Relaxed structures from a DFT study of gaseous Zn(acac); name: (acetylacetonato)zinc

They can include metastable forms and fragments. An ion may have rearranged or come apart. Learned potentials proposed many of the starting structures.

The neutral form of Zn(acac) (5 C, 7 H, 2 O and 1 Zn atoms, doublet), relaxed in ωB97X-D3(BJ):
15
pbc="F F F"
Zn -2.433 -0.546 1.576
C 1.753 -1.325 1.312
C 0.391 -0.772 0.968
O -0.546 -1.115 1.762
C 0.251 0.056 -0.163
C -0.947 0.646 -0.608
C -0.928 1.511 -1.846
O -2.091 0.52 -0.056
H 2.026 -0.995 2.326
H 1.696 -2.425 1.333
H 2.53 -1.012 0.602
H 1.151 0.258 -0.745
H -1.292 2.516 -1.582
H -1.633 1.094 -2.582
H 0.071 1.588 -2.295

The cation of Zn(acac) (5 C, 7 H, 2 O and 1 Zn atoms, charge +1, singlet), relaxed in ωB97X-D3(BJ):
15
pbc="F F F"
Zn -2.182 -0.5 1.414
C 1.751 -1.321 1.311
C 0.391 -0.79 0.994
O -0.532 -1.177 1.839
C 0.193 0.044 -0.125
C -0.981 0.652 -0.614
C -0.938 1.508 -1.838
O -2.176 0.55 -0.089
H 2.034 -0.99 2.323
H 1.706 -2.421 1.333
H 2.508 -0.994 0.588
H 1.092 0.252 -0.705
H -1.291 2.518 -1.576
H -1.643 1.103 -2.581
H 0.067 1.567 -2.272

The anion of Zn(acac) (5 C, 7 H, 2 O and 1 Zn atoms, charge -1, singlet), relaxed in ωB97X-D3(BJ):
15
pbc="F F F"
Zn -2.822 -0.666 1.921
C -0.568 2.277 -1.04
C -0.782 1.03 -0.177
O -1.861 0.98 0.454
C 0.253 0.059 -0.175
C 0.235 -1.155 0.561
C 1.457 -2.068 0.429
O -0.676 -1.566 1.313
H -1.386 2.345 -1.775
H -0.63 3.169 -0.396
H 0.397 2.278 -1.57
H 1.134 0.263 -0.787
H 1.127 -3.05 0.053
H 1.889 -2.23 1.43
H 2.232 -1.665 -0.241
